Relaxed surfaces of NaAu2 (Fd-3m)

Miller indices refer to the conventional cell with roughly a = 7.8 Å. A slab's termination, or an adsorbate's site, needn't be the most stable one. Unless it was free, the lattice is the bulk crystal's, which may come from another functional.

A (111) slab (24 Au and 12 Na atoms), relaxed in r2SCAN:
36
Lattice="5.5486 0 0 0 9.6104 0 0 0 28.4111" pbc="T T F"
Au 4.161 2.513 7.414
Na 1.387 3.933 7.945
Na 4.161 8.926 8.087
Au 2.783 1.623 9.702
Au 5.54 1.623 9.702
Au 4.161 4.051 9.716
Au 0.017 6.467 9.689
Au 2.757 6.467 9.689
Au 1.387 8.811 9.656
Na 1.387 4.03 11.359
Na 4.161 8.833 11.386
Au 1.387 0.827 11.938
Au 4.161 5.617 11.956
Na 4.161 2.418 12.494
Na 1.387 7.218 12.491
Au 1.387 2.403 14.206
Au 0.004 4.81 14.222
Au 2.771 4.81 14.222
Au 4.161 7.208 14.206
Au 0.004 9.606 14.189
Au 2.771 9.606 14.189
Na 4.161 2.387 15.917
Na 1.387 7.197 15.92
Au 1.387 3.978 16.473
Au 4.161 8.799 16.455
Na 4.161 5.583 17.025
Na 1.387 0.775 17.052
Au 4.161 0.754 18.695
Au 2.783 3.182 18.709
Au 5.54 3.182 18.709
Au 0.017 7.949 18.722
Au 2.757 7.949 18.722
Au 1.387 5.605 18.755
Na 4.161 5.49 20.324
Na 1.387 0.873 20.466
Au 4.161 2.292 20.997

A (111) slab (12 Au and 6 Na atoms), relaxed in r2SCAN with the first 6 atoms held:
18
Lattice="5.5486 0 0 -2.7743 4.8052 0 0 0 27.8448" pbc="T T F"
Au 4.161 0.801 11.94
Na 1.387 2.403 12.507
Au 0 0 14.206
Au 2.774 0 14.206
Au -1.387 2.403 14.206
Na 1.387 2.403 15.904
Au 1.387 2.403 7.42
Na -1.387 4.004 7.811
Au 0.006 1.605 9.706
Au 2.769 1.605 9.706
Au 1.387 3.998 9.706
Na -1.387 4.004 11.327
Au -1.387 4.004 16.464
Na 4.161 0.801 16.984
Au 1.387 0.823 18.72
Au 0.019 3.192 18.72
Au 2.755 3.192 18.72
Na 4.161 0.801 20.143

A (100) slab (32 Au and 16 Na atoms), relaxed in r2SCAN:
48
Lattice="5.5486 0 0 0 11.0971 0 0 0 30.5137" pbc="T T F"
Au 1.455 6.936 7.517
Au 4.094 6.936 7.517
Na 2.774 4.256 8.304
Na 2.774 9.615 8.304
Au 0 5.501 9.343
Au 0 8.37 9.343
Au 0 0.08 9.445
Au 0 2.695 9.445
Na 2.774 6.936 10.34
Na 2.774 1.387 10.374
Au 1.391 4.211 11.331
Au 4.157 4.211 11.331
Au 1.391 9.661 11.331
Au 4.157 9.661 11.331
Na 0 1.387 12.307
Na 0 6.936 12.311
Au 2.774 2.781 13.27
Au 2.774 5.544 13.338
Au 2.774 8.327 13.338
Au 2.774 11.091 13.27
Na 0 4.168 14.267
Na 0 9.704 14.267
Au 1.387 1.387 15.223
Au 4.162 1.387 15.223
Au 1.387 6.936 15.29
Au 4.161 6.936 15.29
Na 2.774 4.155 16.246
Na 2.774 9.716 16.246
Au 0 2.778 17.176
Au 0 5.542 17.244
Au 0 8.329 17.244
Au 0 11.093 17.176
Na 2.774 1.387 18.202
Na 2.774 6.936 18.206
Au 1.383 4.112 19.183
Au 4.165 4.112 19.183
Au 1.383 9.759 19.183
Au 4.165 9.759 19.183
Na 0 6.936 20.139
Na 0 1.387 20.174
Au 2.774 5.628 21.069
Au 2.774 8.243 21.069
Au 2.774 2.822 21.171
Au 2.774 11.05 21.171
Na 0 4.067 22.209
Na 0 9.805 22.209
Au 1.319 1.387 22.997
Au 4.229 1.387 22.997

A (311) slab (40 Au and 20 Na atoms), relaxed in r2SCAN:
60
Lattice="9.6104 0 0 3.2035 10.6247 0 0 0 26.6496" pbc="T T F"
Au 5.634 5.564 7.725
Na 8.895 1.677 8.243
Na 10.479 6.968 8.219
Au 7.988 4.832 8.575
Au 3.166 4.873 8.6
Au 3.934 7.485 8.604
Au 9.442 10.194 8.596
Au 2.344 2.103 8.68
Na 5.476 2.648 8.677
Na 7.097 8.062 8.687
Au 4.766 10.217 8.682
Au 10.408 4.155 9.738
Au 11.951 9.372 9.789
Na 3.988 0.247 10.633
Na 5.633 5.545 10.684
Au 7.206 0.726 10.937
Au 3.224 3.393 10.945
Au 8.048 3.357 10.938
Au 8.808 6.042 10.95
Au 9.56 8.705 10.95
Au 4.809 8.667 10.955
Na 2.389 6.522 11.241
Na 0.789 1.204 11.254
Au 5.625 2.663 12.148
Au 7.196 7.952 12.167
Na 10.399 4.115 13.013
Na 11.994 9.415 13.03
Au 3.209 1.933 13.303
Au 8.02 1.94 13.32
Au 4.004 4.588 13.325
Au 4.799 7.243 13.347
Au 9.599 7.236 13.329
Au 5.606 9.9 13.325
Na 7.22 5.06 13.636
Na 8.828 10.386 13.62
Au 0.813 1.224 14.482
Au 2.384 6.512 14.502
Na 5.619 2.653 15.408
Na 7.22 7.972 15.395
Au 3.199 0.509 15.694
Au 8.059 0.471 15.7
Au 8.811 3.134 15.7
Au 4.784 5.783 15.704
Au 9.571 5.819 15.712
Au 10.413 8.45 15.712
Na 2.376 3.631 15.965
Na 4.021 8.929 16.017
Au 7.211 5.02 16.911
Au 8.872 10.428 16.861
Na 0.912 1.114 17.963
Au 4.075 1.691 18.046
Au 4.843 4.303 18.049
Na 2.532 6.527 17.972
Au 5.665 7.072 17.97
Au 6.446 9.583 17.967
Au 9.631 4.344 18.074
Au 11.38 9.607 18.054
Na 7.14 2.208 18.43
Na 8.724 7.499 18.407
Au 2.374 3.612 18.924

A (331) slab (48 Au and 24 Na atoms), relaxed in r2SCAN:
72
Lattice="11.0971 0 0 2.7743 12.0928 0 0 0 25.6211" pbc="T T F"
Au 4.15 2.838 7.501
Na 4.158 7.992 7.745
Na 9.71 7.988 7.743
Au 4.136 11.21 8.294
Au 9.731 11.221 8.29
Au 5.555 5.145 8.479
Au 2.765 5.156 8.488
Au 8.331 5.149 8.562
Au 11.084 5.156 8.569
Na 6.929 2.272 8.748
Na 1.386 2.28 8.757
Na 4.165 0.168 9.084
Au 6.913 7.36 9.161
Au 12.498 7.371 9.154
Na 9.702 0.144 9.299
Au 9.713 3.305 9.969
Au 4.154 3.431 10.145
Au 2.793 9.537 10.14
Au 5.541 9.544 10.134
Au 8.33 9.523 10.112
Au 11.079 9.52 10.127
Na 9.706 6.693 10.842
Na 4.163 6.673 10.851
Au 9.69 11.742 11.012
Au 4.186 11.773 11.008
Na 1.39 4.74 11.254
Na 6.93 4.739 11.253
Au 8.316 1.875 11.83
Au 11.095 1.888 11.85
Au 5.55 1.9 11.923
Au 6.926 7.921 11.904
Au 12.499 7.925 11.904
Au 2.766 1.925 11.95
Na 6.94 11.147 12.54
Na 12.477 11.128 12.565
Au 9.682 4.109 12.769
Au 4.19 4.165 12.852
Na 4.168 9.238 13.056
Na 9.705 9.22 13.081
Au 1.372 0.349 13.717
Au 6.945 0.353 13.717
Au 11.105 6.349 13.671
Au 8.321 6.374 13.698
Au 2.776 6.386 13.771
Au 5.555 6.399 13.791
Na 1.384 3.534 14.367
Na 6.941 3.535 14.368
Au 6.956 8.624 14.609
Au 12.46 8.594 14.613
Na 4.166 1.581 14.779
Na 9.708 1.601 14.77
Au 9.717 4.843 15.476
Au 2.755 10.83 15.481
Au 5.566 10.847 15.494
Au 8.316 10.844 15.509
Au 11.105 10.823 15.488
Au 4.159 4.969 15.652
Na 4.169 8.13 16.322
Au 1.374 0.903 16.467
Au 6.958 0.914 16.46
Na 9.706 8.106 16.537
Na 1.388 5.994 16.864
Na 6.942 6.002 16.873
Au 2.787 3.118 17.052
Au 5.54 3.125 17.059
Au 8.316 3.129 17.142
Au 11.106 3.118 17.133
Au 6.914 9.146 17.331
Au 12.51 9.157 17.327
Na 4.162 0.286 17.878
Na 9.714 0.282 17.876
Au 9.722 5.436 18.121

A (211) slab (28 Au and 14 Na atoms), relaxed in r2SCAN with the first 14 atoms held:
42
Lattice="5.5486 0 0 0 13.5911 0 0 0 26.0321" pbc="T T F"
Au 0 11.326 11.414
Au 2.774 11.326 11.414
Na 4.161 0.566 12.215
Au 1.387 2.265 12.215
Na 4.161 3.964 12.215
Au 4.161 9.061 12.215
Au 0 6.796 13.016
Au 2.774 6.796 13.016
Au 1.387 4.53 13.817
Na 1.387 9.627 13.817
Au 4.161 11.326 13.817
Na 1.387 13.025 13.817
Au 0 2.265 14.618
Au 2.774 2.265 14.618
Au 4.161 2.309 7.392
Na 1.387 3.827 7.386
Au 0.069 6.708 8.286
Au 2.705 6.708 8.286
Na 4.161 9.514 8.786
Na 4.161 13.12 8.872
Au 1.387 11.166 8.988
Au 4.161 4.501 9.134
Au 2.782 2.219 9.836
Au 5.54 2.219 9.836
Na 1.387 5.079 10.621
Au 4.161 6.843 10.611
Na 1.387 8.495 10.551
Au 1.387 13.55 10.616
Na 4.161 5.119 15.363
Au 1.387 6.782 15.431
Na 4.161 8.52 15.397
Au 4.161 0.018 15.482
Au 0.015 11.352 16.23
Au 2.76 11.352 16.23
Au 4.161 2.319 17.029
Au 1.387 9.168 17.018
Na 1.387 0.472 17.054
Na 1.387 4.064 17.194
Au 2.813 6.975 17.802
Au 5.51 6.975 17.802
Au 4.161 4.645 18.239
Na 4.161 9.683 18.461
